Relaxed structures: amorphous SiO2/HfO2 with an oxide layer of 50% Tc and 50% Zr

Each slab has the added oxide between SiO2 below and HfO2 above. Learned potentials melted, quenched and relaxed it. DFT then relaxed only its middle, for up to 12 steps.

A slab (Hf24O118Si24Tc4Zr4), relaxed in r2SCAN:
174
Lattice="10.5 0 0 0 10.5 0 0 0 31" pbc="T T F"
O 3.967 4.629 5.257
O 3.258 1.998 5.492
O 1.226 3.705 5.549
O 4.621 7.228 5.59
Si 2.859 3.557 5.852
O 6.643 5.344 5.92
Si 5.016 5.669 6.004
O 9.648 1.973 6.321
O 9.304 4.615 6.3
O 6.356 9.007 6.255
O 3.869 9.921 6.309
O 8.404 7.239 6.358
Si 10.417 3.417 6.531
Si 4.815 8.59 6.524
O 8.76 9.915 6.482
Si 3.644 0.997 6.739
Si 8.084 5.656 6.685
Si 7.81 8.662 6.887
Si 8.967 0.831 7.269
O 5.014 1.647 7.328
O 2.965 3.715 7.464
O 4.716 5.544 7.582
O 7.546 1.38 7.828
O 2.458 1.23 7.881
O 0.539 3.223 8.05
O 4.599 8.04 8.054
O 2.336 6.853 8.238
O 8.011 5.58 8.314
Si 2.073 2.758 8.416
Si 6.07 1.26 8.475
Si 3.93 6.607 8.48
O 7.625 8.585 8.52
O 9.85 0.458 8.564
O 5.637 10.237 8.843
O 10.43 6.488 9.038
O 0.984 8.976 9.129
Si 1.239 7.396 9.304
Si 9.056 5.736 9.518
Si 6.518 9.14 9.707
Si 0.281 10.313 9.686
O 6.088 2.145 9.815
O 2.675 3.179 9.845
O 4.101 6.108 9.994
O 9.43 4.264 10.1
O 1.169 1.036 10.315
O 8.176 6.462 10.681
O 5.356 8.507 10.712
O 1.827 7.164 10.805
O 7.516 9.668 10.872
O 10.015 9.787 10.966
Si 6.149 2.623 11.334
Si 3.183 3.473 11.343
Si 3.132 6.325 11.284
O 4.801 3.488 11.556
Si 9.161 3.757 11.616
O 7.587 3.244 11.72
O 2.636 4.9 11.831
Si 1.036 1.608 11.853
Si 8.77 9.44 11.878
O 10.239 2.606 11.968
O 2.436 2.364 12.24
Si 4.694 8.504 12.234
Si 8.466 6.475 12.291
O 5.928 1.343 12.404
O 4.004 7.036 12.414
O 9.125 7.947 12.468
O 9.311 5.09 12.559
O 3.479 9.524 12.573
O 0.998 0.428 12.916
O 8.663 10.419 13.139
O 7.204 6.442 13.278
O 5.85 8.645 13.374
Hf 2.228 10.021 14.12
Tc 5.638 1.321 14.206
Si 6.672 7.586 14.337
O 4.425 0.214 14.662
O 5.164 2.851 14.656
O 7.077 0.953 15.007
O 7.877 8.444 15.022
O 0.479 9.42 14.989
Zr 9.109 9.982 15.015
O 2.256 1.267 15.269
O 9.959 1.662 15.307
O 2.859 8.295 15.355
O 5.815 6.847 15.462
Tc 0.905 1.881 16.244
O 1.159 3.495 16.658
O 0.983 6.658 16.898
Tc 2.477 7.539 16.883
O 8.526 0.29 16.988
O 8.328 6.045 16.992
Zr 6.392 6.353 17.337
O 3.713 6.47 17.273
O 0.826 0.946 17.63
O 6.395 1.785 17.821
O 9.067 2.737 18.129
O 2.37 8.724 18.106
Tc 7.987 1.388 18.209
O 5.916 4.634 18.242
Zr 9.706 6.44 18.301
O 5.986 7.952 18.383
O 9.248 8.28 18.41
O 8.088 0.263 19.584
O 8.424 5.593 19.719
Zr 5.534 3.706 19.911
O 0.533 4.905 19.854
O 3.913 2.335 20.005
O 3.789 4.833 20.029
O 3.958 10.026 20.015
O 7.503 2.685 20.1
O 0.558 7.517 20.053
O 3.864 7.501 20.141
O 0.599 10.088 20.094
O 0.502 2.418 20.193
Hf 5.554 8.669 20.201
Hf 9.422 8.905 20.347
Hf 9.359 3.722 20.422
Hf 2.276 8.918 20.446
Hf 2.221 3.617 20.482
O 7.529 8.112 20.517
O 5.973 5.149 21.302
O 5.974 10.387 21.383
Hf 4.098 0.972 21.523
Hf 0.521 0.959 21.616
Hf 7.51 1.171 21.621
Hf 0.539 6.215 21.631
Hf 4.021 6.162 21.593
Hf 7.624 6.389 21.558
O 9.195 10.404 21.791
O 2.203 5.031 21.926
O 2.318 10.357 21.89
O 5.732 2.346 22.035
O 9.263 2.413 22.047
O 9.313 5.04 21.952
O 5.649 7.546 22.029
O 9.424 7.611 22.043
O 2.31 2.354 22.057
O 2.236 7.598 22.064
O 0.527 1.208 23.715
O 4.031 1.209 23.719
O 7.528 1.211 23.718
O 0.529 6.458 23.715
O 4.031 6.459 23.718
O 7.524 6.459 23.72
O 0.531 3.734 23.91
O 4.032 3.736 23.91
O 7.526 3.737 23.912
O 0.529 8.986 23.91
O 4.032 8.985 23.911
O 7.527 8.987 23.909
Hf 2.281 2.62 24.198
Hf 5.779 2.619 24.202
Hf 9.278 2.62 24.199
Hf 2.28 7.871 24.197
Hf 5.78 7.869 24.2
Hf 9.278 7.871 24.199
Hf 0.531 5.205 25.298
Hf 4.031 5.205 25.301
Hf 7.528 5.205 25.303
Hf 0.53 10.458 25.299
Hf 4.032 10.455 25.302
Hf 7.53 10.456 25.302
O 5.783 1.249 25.678
O 9.281 1.25 25.674
O 2.276 1.251 25.672
O 2.283 4.058 25.725
O 5.778 4.055 25.733
O 9.279 4.056 25.725
O 2.277 6.5 25.668
O 5.779 6.498 25.676
O 9.281 6.497 25.669
O 2.282 9.31 25.723
O 5.78 9.306 25.729
O 9.278 9.308 25.725

A slab (Hf24O118Si24Tc4Zr4), relaxed in r2SCAN:
174
Lattice="10.5 0 0 0 10.5 0 0 0 31" pbc="T T F"
O 2.502 4.258 5.233
O 5.231 5.897 5.455
O 10.445 3.09 5.651
Si 3.899 4.96 5.882
O 7.493 2.953 6.076
O 7.966 6.501 6.111
Si 1.437 3.488 6.246
O 4.702 3.563 6.21
Si 9.06 3.06 6.591
Si 6.396 6.218 6.599
O 0.376 6.528 6.624
O 2.119 2.193 6.91
O 3.147 6.063 6.855
Si 6.14 3.351 6.959
Si 9.309 6.097 6.994
O 9.16 4.525 7.236
O 6.425 4.864 7.536
Si 1.668 5.991 7.545
O 5.918 7.503 7.454
O 9.197 1.808 7.625
O 1.319 4.409 7.605
O 5.834 2.175 8.028
O 5.696 10.062 8.193
O 3.481 0.656 8.274
O 9.209 6.753 8.443
Si 2.323 1.757 8.462
Si 6.169 8.598 8.614
Si 5.029 0.92 8.693
O 7.749 8.847 8.805
O 0.892 1.212 8.984
O 1.892 6.64 9.025
Si 9.854 1.72 9.107
O 2.978 2.995 9.303
Si 8.838 7.879 9.526
O 4.45 5.324 9.735
O 9.76 3.142 9.857
O 5.521 7.878 9.902
O 10.11 8.8 9.941
O 9.114 0.678 10.068
O 5.162 0.969 10.296
Si 3.559 4.085 10.341
Si 1.419 6.121 10.508
O 10.462 5.473 10.569
Si 5.05 6.546 10.675
O 2.369 4.907 11.049
O 8.278 7.347 10.978
Si 9.823 10.043 10.963
Si 9.928 4.059 11.172
O 4.399 3.232 11.439
O 6.163 5.781 11.541
O 1.477 7.353 11.537
Si 5.379 1.875 11.594
O 0.672 0.002 11.687
O 6.83 2.516 11.764
O 4.033 7.146 11.765
O 8.646 4.395 12.041
O 8.718 9.638 12.089
O 0.472 3.324 12.213
Si 8.347 8.102 12.426
Si 2.722 7.687 12.515
Zr 6.767 4.316 12.624
O 2.757 9.274 12.774
O 4.978 1.182 12.982
Si 1.658 10.461 12.966
O 2.356 1.393 13.092
O 6.964 8.005 13.302
O 9.475 7.553 13.467
Si 0.879 3.576 13.745
O 2.616 6.83 13.88
O 2.468 3.87 14.046
O 5.029 4.052 13.956
Hf 3.805 2.234 14.159
O 7.565 5.572 14.202
O 0.12 4.876 14.322
O 0.833 10.11 14.327
Si 6.781 6.987 14.557
O 0.416 2.432 14.813
Zr 3.726 5.489 14.778
Hf 9.499 6.265 14.941
O 5.263 6.772 14.966
O 5.603 1.949 15.574
O 2.755 1.551 15.831
O 7.714 7.343 15.877
O 0.398 7.405 15.887
Zr 10.437 9.443 15.911
O 5.78 9.531 15.926
Si 1.254 2.019 16.146
O 3.261 8.761 16.385
O 8.602 10.013 16.403
O 4.204 3.846 16.523
O 6.826 4.275 16.728
O 3.032 5.966 16.661
O 0.192 1.039 16.919
Tc 5.773 2.956 16.959
O 1.377 3.408 17.105
O 9.179 5.52 17.053
Tc 4.814 8.943 17.135
Hf 1.819 7.485 17.468
O 7.001 1.685 17.714
O 5.608 7.485 17.692
O 0.714 9.093 17.718
Hf 8.789 0.761 17.824
Hf 7.51 6.521 17.853
Zr 10.39 4.417 18.089
Hf 3.041 4.441 18.162
O 4.91 10.226 18.35
O 1.322 5.745 18.463
O 4.984 2.801 18.584
O 9.268 2.742 18.701
O 3.28 7.976 18.842
O 2.226 0.503 18.986
O 8.152 7.864 18.975
O 7.162 5.224 19.392
O 7.882 10.458 19.385
O 2.43 3.183 19.597
Hf 6.053 0.931 19.667
O 3.668 5.419 19.904
O 10.026 4.695 20.087
O 7.203 2.502 20.428
Tc 8.827 3.15 20.516
Tc 2.768 0.621 20.558
Hf 3.517 7.384 20.633
O 4.24 1.654 20.789
Hf 7.588 8.791 20.791
O 5.633 7.317 20.956
O 5.963 10.06 21.012
O 1.526 7.242 21.056
O 3.192 9.521 21.081
Hf 3.329 3.817 21.239
O 9.715 2.005 21.278
Hf 6.763 5.722 21.251
O 8.57 6.832 21.448
O 1.559 1.18 21.584
Hf 0.037 6.168 21.591
O 8.44 4.294 21.846
O 5.221 4.475 21.814
O 1.637 4.654 21.875
O 8.81 9.643 21.883
O 3.44 2.972 23.465
O 6.942 2.974 23.464
O 10.443 2.972 23.465
O 3.441 8.222 23.468
O 6.945 8.223 23.467
O 10.444 8.222 23.467
O 3.446 0.248 23.661
O 6.946 0.249 23.658
O 10.446 0.248 23.661
O 3.447 5.498 23.661
O 6.947 5.501 23.659
O 10.448 5.499 23.662
Hf 5.197 4.385 23.949
Hf 8.697 4.386 23.949
Hf 1.696 4.384 23.951
Hf 1.696 9.634 23.953
Hf 5.196 9.636 23.95
Hf 8.696 9.635 23.951
Hf 3.447 1.721 25.049
Hf 6.947 1.721 25.047
Hf 10.447 1.721 25.049
Hf 3.448 6.969 25.051
Hf 6.948 6.97 25.05
Hf 10.448 6.97 25.051
O 1.693 3.014 25.424
O 5.194 3.015 25.42
O 8.694 3.015 25.42
O 1.693 8.264 25.426
O 5.194 8.265 25.423
O 8.696 8.265 25.424
O 1.697 0.572 25.475
O 5.198 0.574 25.474
O 8.696 0.573 25.475
O 1.699 5.822 25.476
O 5.199 5.823 25.475
O 8.698 5.824 25.475

A slab (Hf24O118Si24Tc4Zr4), relaxed in r2SCAN:
174
Lattice="10.5 0 0 0 10.5 0 0 0 31" pbc="T T F"
O 4.016 4.548 5.402
O 1.372 5.433 5.521
O 9.2 5.596 5.474
O 5.059 8.904 5.483
O 6.581 5.103 5.608
O 3.246 7.139 5.582
O 7.426 7.683 5.647
O 7.062 10.428 5.72
O 5.934 2.507 5.766
O 8.515 2.015 5.869
O 2.529 9.743 5.86
O 0.161 3.307 6.042
Si 2.9 5.617 5.989
Si 5.436 4.038 6.074
Si 7.759 6.128 6.056
Si 6.535 8.962 6.149
O 0.315 0.647 6.172
Si 0.003 4.905 6.195
Si 3.629 8.592 6.154
Si 7.073 1.446 6.3
Si 9.963 1.967 6.572
Si 1.467 10.311 6.945
O 2.956 5.472 7.615
O 5.168 4.098 7.689
O 7.894 6.068 7.667
O 0.84 8.974 7.664
O 10.377 5.223 7.794
O 3.792 8.636 7.789
O 6.391 8.9 7.788
O 7.075 1.338 7.918
O 2.117 0.875 8.019
O 5.305 6.587 8.148
O 9.82 1.981 8.192
Si 4.356 5.309 8.413
O 4.625 1.343 8.497
Si 5.158 8.145 8.531
Si 9.157 5.873 8.647
O 9.661 7.346 9.123
Si 0.061 8.686 9.066
Si 3.187 1.152 9.217
Si 6.097 1.596 9.164
O 9.676 10.026 9.273
Si 9.814 1.113 9.54
O 6.5 3.043 9.807
O 8.646 4.858 9.814
O 4.04 5.266 9.983
O 5.071 8.28 10.119
O 3.194 2.463 10.205
O 3.043 10.395 10.227
O 1.114 8.569 10.28
O 6.111 0.495 10.355
O 0.616 1.523 10.43
O 8.574 1.46 10.495
Si 7.436 4.115 10.617
O 6.404 5.23 11.12
Si 2.096 9.474 11.175
Si 4.821 5.296 11.409
Si 4.656 8.228 11.688
Si 3.517 2.582 11.806
Si 5.844 0.448 11.95
O 8.025 3.431 11.973
O 3.099 8.524 11.969
Si 0.834 1.393 12.054
Si 8.438 1.873 12.062
O 4.16 4.029 12.19
O 4.75 6.697 12.225
O 4.595 1.447 12.285
O 1.27 10.349 12.259
O 5.538 9.41 12.39
O 2.057 2.364 12.519
O 7.229 0.959 12.68
O 9.9 1.707 12.76
O 7.857 7.208 14.389
O 9.14 10.082 14.684
O 1.516 1.184 15.209
O 7.966 2.078 15.163
O 1.575 7.221 15.177
Tc 8.01 0.424 15.601
O 6.421 10.141 15.714
Tc 8.057 6.729 15.978
O 3.36 9.055 15.976
O 0.032 3.344 16.058
O 2.956 3.377 16.127
O 9.63 5.981 16.068
O 6.773 5.543 16.241
Tc 1.495 2.444 16.306
Tc 2.607 7.639 16.421
O 3.74 6.273 16.65
O 7.865 8.164 16.925
O 8.388 0.279 17.309
O 1.462 4.672 17.811
O 1.443 1.777 17.901
O 5.089 3.581 17.875
Hf 3.382 4.683 17.942
Zr 10.003 4.692 17.943
O 1.672 7.79 17.887
Hf 6.372 9.811 17.888
O 5.062 0.743 17.967
O 8.477 3.28 18.037
Zr 6.86 4.475 18.122
O 5.133 8.324 18.126
O 8.398 5.987 18.271
Zr 4.993 1.872 19.545
O 6.247 5.827 19.544
O 3.364 6.074 19.504
O 7.002 0.715 19.559
O 10.434 6.051 19.639
O 3.187 3.47 19.674
O 10.304 3.479 19.745
O 7.011 8.598 19.72
O 3.161 0.926 19.822
O 10.236 0.924 19.838
O 10.26 8.562 19.826
O 6.746 3.294 19.915
Hf 8.656 7.311 19.94
Hf 4.979 7.477 19.939
O 3.22 8.594 20.009
Zr 1.484 2.01 20.131
Hf 8.554 2.082 20.078
Hf 1.539 7.418 20.082
O 5.126 0.629 21.297
Hf 3.315 4.739 21.336
Hf 10.3 4.75 21.336
O 8.435 5.839 21.289
Hf 6.852 9.973 21.32
Hf 10.249 9.981 21.346
Hf 3.318 10.071 21.349
Hf 6.555 4.738 21.376
O 1.593 5.906 21.489
O 1.5 0.604 21.631
O 8.499 0.653 21.613
O 4.928 5.971 21.613
O 8.615 3.329 21.74
O 5.141 8.635 21.705
O 1.497 3.359 21.755
O 4.952 3.412 21.766
O 1.43 8.59 21.784
O 8.545 8.56 21.769
O 3.27 4.502 23.433
O 6.772 4.503 23.433
O 10.27 4.502 23.432
O 3.269 9.755 23.445
O 6.772 9.753 23.443
O 10.268 9.754 23.448
O 3.27 1.974 23.632
O 6.768 1.975 23.633
O 10.269 1.975 23.634
O 3.27 7.228 23.637
O 6.769 7.227 23.636
O 10.27 7.227 23.638
Hf 1.52 3.089 23.914
Hf 5.019 3.088 23.916
Hf 8.518 3.089 23.915
Hf 1.52 8.342 23.93
Hf 5.021 8.34 23.927
Hf 8.52 8.341 23.928
Hf 3.269 0.505 25.027
Hf 6.769 0.503 25.026
Hf 10.268 0.507 25.028
Hf 3.269 5.75 25.019
Hf 10.269 5.749 25.019
Hf 6.769 5.75 25.019
O 5.018 1.648 25.447
O 1.52 1.65 25.444
O 8.517 1.65 25.445
O 1.519 4.454 25.389
O 5.021 4.454 25.39
O 8.522 4.455 25.389
O 1.52 6.894 25.448
O 5.018 6.894 25.449
O 8.517 6.895 25.448
O 1.52 9.708 25.404
O 5.024 9.706 25.401
O 8.518 9.708 25.404

A slab (Hf24O118Si24Tc4Zr4), relaxed in r2SCAN:
174
Lattice="10.5 0 0 0 10.5 0 0 0 31" pbc="T T F"
O 6.726 3.791 5.234
O 4.233 2.712 5.304
O 1.91 1.123 5.693
O 9.252 4.657 5.73
Si 5.255 3.833 5.919
O 4.84 5.424 5.898
O 0.233 6.815 6.047
O 0.331 9.541 6.069
Si 3.357 1.663 6.22
Si 7.985 3.82 6.262
O 4.16 0.255 6.448
O 8.543 8.26 6.523
O 8.288 2.269 6.58
Si 10.364 5.351 6.685
Si 10.164 8.204 6.682
Si 1.011 0.326 6.795
O 1.026 4.237 6.828
O 6.202 9.382 6.922
O 4.175 7.852 7.054
Si 4.406 6.244 7.263
Si 4.647 9.438 7.301
O 10.489 1.35 7.5
O 2.946 2.609 7.501
O 5.408 3.419 7.516
Si 7.622 9.087 7.575
O 7.623 4.59 7.652
O 3.037 5.492 7.654
Si 8.918 1.454 7.819
Si 2.288 4.052 7.829
O 8.337 10.475 7.912
O 1.908 10.267 8.019
O 9.9 5.67 8.218
O 10.433 8.205 8.296
Si 6.268 4.406 8.505
O 5.475 5.844 8.472
O 4.267 9.809 8.842
O 7.386 8.302 8.961
O 8.599 2.178 9.216
Si 10.288 6.881 9.223
O 1.762 3.842 9.362
Si 2.781 10.38 9.373
O 2.741 1.436 9.867
O 6.384 3.903 10.003
O 1.148 6.676 10.158
Si 1.798 2.628 10.431
O 9.271 7.215 10.401
Si 7.737 7.675 10.408
O 2.058 9.657 10.618
Si 9.094 2.381 10.731
O 0.24 2.117 10.823
O 7.079 6.257 10.915
O 8.704 3.917 11.134
Si 7.224 4.638 11.19
O 7.563 8.961 11.348
O 8.209 1.255 11.506
O 2.529 3.103 11.792
Si 1.533 6.764 11.753
O 3.159 6.788 12.007
Si 8.047 10.271 12.185
Zr 0.977 9.987 12.312
O 0.836 5.455 12.475
O 6.558 4.201 12.569
O 1.03 8.049 12.607
O 9.533 10.017 12.726
O 6.804 10.323 13.223
O 5.344 6.301 13.403
Si 4 7.181 13.358
O 4.487 8.768 13.358
O 1.766 0.86 13.457
O 4.465 0.971 13.534
Zr 3.043 2.44 13.536
Si 5.288 10.121 13.732
Si 5.733 4.781 13.84
Si 0.49 4.776 13.885
O 9.556 4.055 14.01
O 4.469 3.851 14.189
O 1.798 3.975 14.503
O 3.144 6.8 14.677
O 6.766 2.18 14.914
O 6.801 4.929 15.057
O 0.323 5.849 15.168
O 5.63 10.09 15.414
Hf 8.671 5.016 15.543
Hf 2.189 5.603 15.955
O 8.616 7.037 16.018
Tc 6.16 1.186 16.1
O 9.854 9.554 16.269
O 4.79 1.903 16.917
O 2.537 10.17 16.872
O 1.788 7.46 17.079
Tc 8.98 8.382 17.099
O 7.374 1.011 17.225
O 8.697 4.061 17.199
O 3.891 5.837 17.39
O 1.666 4.423 17.476
O 6.429 6.669 17.635
O 7.535 9.056 17.566
Tc 2.633 8.797 17.828
O 4.25 8.389 18.021
O 5.579 4.021 18.215
Tc 5.291 5.723 18.409
O 9.866 7.858 18.523
Hf 4.988 2.141 19.142
Hf 8.562 3.922 19.163
O 4.987 0.213 19.329
Hf 1.377 4.126 19.343
O 10.393 2.655 19.449
O 1.947 9.072 19.439
O 7.104 2.443 19.562
O 10.108 5.278 19.554
O 2.986 2.794 19.672
O 7.305 5.394 19.703
O 4.779 6.168 20.035
O 1.975 5.965 20.147
O 7.148 9.238 20.345
Zr 0.089 7.116 20.399
O 10.37 9.176 20.915
Hf 5.234 9.675 21.008
O 5.074 2.428 21.076
Hf 10.245 2.23 21.384
O 8.764 3.586 21.356
O 3.729 8.291 21.389
O 3.496 0.379 21.568
O 8.732 0.918 21.65
Hf 7.06 2.35 21.61
Hf 7.257 5.973 21.612
O 8.96 7.097 21.555
Hf 1.984 9.524 21.582
O 1.215 3.586 21.738
Hf 3.161 6.289 21.694
Zr 8.462 9.383 21.684
Hf 3.166 2.575 21.767
O 3.709 4.449 22.032
O 1.363 7.503 22.11
O 6.266 0.465 22.204
O 1.037 0.777 22.155
O 6.44 4.225 22.235
O 6.237 7.577 22.159
O 2.363 2.388 23.778
O 7.613 2.391 23.777
O 2.36 5.878 23.779
O 7.612 5.881 23.779
O 2.359 9.379 23.775
O 7.608 9.384 23.774
O 5.085 2.381 23.978
O 10.334 2.382 23.972
O 5.083 5.879 23.979
O 10.333 5.881 23.975
O 5.08 9.377 23.972
O 10.332 9.382 23.966
Hf 0.946 0.632 24.258
Hf 6.194 0.629 24.259
Hf 0.949 4.132 24.262
Hf 6.199 4.131 24.266
Hf 0.946 7.631 24.258
Hf 6.194 7.629 24.262
Hf 3.61 2.378 25.365
Hf 8.861 2.38 25.362
Hf 3.609 5.876 25.367
Hf 8.861 5.881 25.364
Hf 3.608 9.375 25.363
Hf 8.86 9.381 25.358
O 2.312 0.632 25.732
O 7.563 0.634 25.731
O 2.316 4.131 25.74
O 7.567 4.134 25.741
O 2.312 7.628 25.734
O 7.564 7.635 25.733
O 4.753 0.623 25.785
O 10.005 0.629 25.783
O 4.758 4.127 25.791
O 10.008 4.129 25.785
O 4.754 7.628 25.789
O 10.005 7.634 25.784

A slab (Hf24O118Si24Tc4Zr4), relaxed in r2SCAN:
174
Lattice="10.5 0 0 0 10.5 0 0 0 31" pbc="T T F"
O 2.177 1.953 5.017
O 4.917 3.121 5.279
O 10.025 1.533 5.435
O 7.594 2.522 5.531
O 1.139 9.95 5.537
O 7.888 10.375 5.664
Si 1.027 1.058 5.795
Si 3.613 2.255 5.79
O 4.228 0.771 5.964
Si 8.544 1.323 6.08
Si 6.32 3.353 6.116
O 6.665 4.953 6.123
O 7.317 7.693 6.061
O 0.892 7.412 6.276
O 9.104 5.886 6.397
O 3.289 8.769 6.415
O 0.946 4.78 6.618
Si 1.653 8.799 6.584
Si 7.544 6.204 6.704
Si 7.343 9.203 6.664
Si 0.102 6.146 6.925
Si 4.272 9.977 6.933
O 3.107 3.1 7.09
O 5.803 9.532 7.056
O 1.308 1.248 7.401
O 6.145 2.661 7.594
Si 2.081 4.221 7.625
O 8.712 1.345 7.724
O 8.376 9.32 7.944
O 3.034 5.487 7.981
O 1.35 9.315 8.126
O 3.615 0.023 8.318
O 7.179 6.339 8.282
Si 2.012 0.276 8.512
O 10.498 6.438 8.505
Si 8.544 0.18 8.848
Si 6.451 2.124 9.125
O 1.62 3.646 9.136
O 7.043 0.616 9.321
Si 2.877 5.965 9.596
O 3.761 7.354 9.804
O 5.051 2.077 9.934
O 7.505 3.057 9.902
Si 7.577 6.792 9.884
O 1.568 0.583 10.001
O 9.612 4.604 9.978
Si 10.336 6.05 9.995
O 9.602 10.358 9.973
O 1.421 6.245 10.369
O 9.135 7.058 10.368
O 3.4 4.773 10.569
O 6.923 8.121 10.589
Si 2.202 3.65 10.714
Si 8.212 4.22 10.739
O 7.165 5.462 10.721
Si 0.221 0.55 10.918
O 4.038 10.302 10.93
Si 4.27 1.461 11.193
O 10.175 2.02 11.175
Tc 3.578 8.573 11.196
O 2.901 2.296 11.259
O 1.945 8.53 11.448
O 1.068 3.993 11.838
Si 7.447 8.781 12.042
O 6.946 10.333 12.069
O 8.785 3.894 12.213
O 9.037 8.754 12.33
O 0.516 10.347 12.322
Si 10.249 3.143 12.358
O 4.975 1.466 12.617
O 4.278 7.968 12.564
Si 6.215 0.644 13.3
O 6.781 7.969 13.254
Si 10.062 9.493 13.362
O 10.294 2.58 13.833
O 7.121 1.786 13.964
O 0.435 8.516 14.285
O 5.73 10.014 14.343
O 9.233 10.47 14.343
Zr 8.777 1.798 14.992
O 9.936 5.965 15.12
Tc 6.652 8.475 15.139
O 8.269 7.888 15.416
O 5.583 7.27 15.491
O 1.15 3.901 15.752
O 8.88 3.726 16.04
Hf 10.4 7.898 16.107
O 3.567 3.149 16.343
Tc 10.338 4.741 16.313
O 6.644 9.476 16.607
O 8.418 1.369 16.902
O 1.614 1.341 16.958
O 4.604 0.845 17.148
O 1.479 8.628 17.135
O 0.65 6.276 17.177
O 4.02 8.095 17.206
O 9.593 9.248 17.342
Tc 3.243 1.932 17.431
O 10.042 4.261 18.119
Zr 0.894 10.255 18.246
Hf 2.59 7.111 18.259
Zr 8.034 10.215 18.256
Hf 4.599 9.527 18.35
Hf 8.314 2.884 18.483
O 6.763 3.985 18.535
O 3.093 5.286 18.545
O 2.841 0.132 18.806
O 3.233 2.695 18.964
O 9.895 0.875 19.067
O 6.414 9.327 19.059
O 7.21 1.329 19.233
O 3.738 8.172 19.701
O 8.681 6.692 19.836
O 1.145 6.902 19.786
Hf 10.2 5.278 20.019
O 1.106 9.556 20.202
O 8.649 3.863 20.291
O 5.004 5.842 20.267
O 8.48 9.575 20.311
Hf 3.266 4.496 20.377
O 4.767 0.282 20.467
Zr 6.526 4.476 20.496
O 1.31 4.219 20.568
O 4.919 3.297 20.948
Hf 2.882 0.083 21.016
Hf 6.7 0.142 20.973
Hf 10.034 0.265 21.144
O 1.347 1.422 21.268
O 8.336 1.368 21.515
Hf 4.726 7.49 21.452
Hf 8.348 7.69 21.478
Hf 1.261 7.767 21.612
O 6.431 8.667 21.664
O 3.028 6.141 21.795
O 6.873 6.087 21.84
O 10.161 6.212 21.864
O 3.017 8.82 22.017
O 10.079 8.842 22.072
O 6.718 3.581 22.65
O 3.1 3.609 22.671
O 10.135 3.567 22.77
O 6.315 0.984 22.891
O 3.281 1.07 22.893
O 10.184 1.083 23.049
Hf 1.367 2.563 23.106
Hf 4.878 2.618 23.132
Hf 8.453 2.577 23.19
O 1.366 7.027 23.575
O 4.868 7.026 23.569
O 8.38 7.023 23.573
Hf 3.138 5.492 23.771
Hf 6.643 5.49 23.771
Hf 10.138 5.489 23.773
O 4.877 9.599 24.239
O 1.387 4.504 24.27
O 4.888 4.506 24.268
O 8.387 4.5 24.279
O 1.371 9.597 24.251
O 8.371 9.593 24.254
Hf 3.118 0.198 24.788
Hf 6.619 0.198 24.8
Hf 10.117 0.196 24.799
O 1.377 1.534 24.953
O 4.875 1.534 24.956
O 8.378 1.53 24.971
Hf 1.374 7.929 25.38
Hf 4.875 7.934 25.375
Hf 8.377 7.926 25.381
O 3.127 6.679 25.512
O 6.628 6.681 25.509
O 10.128 6.675 25.518
O 3.13 9.12 26.091
O 6.617 9.119 26.1
O 10.123 9.116 26.1
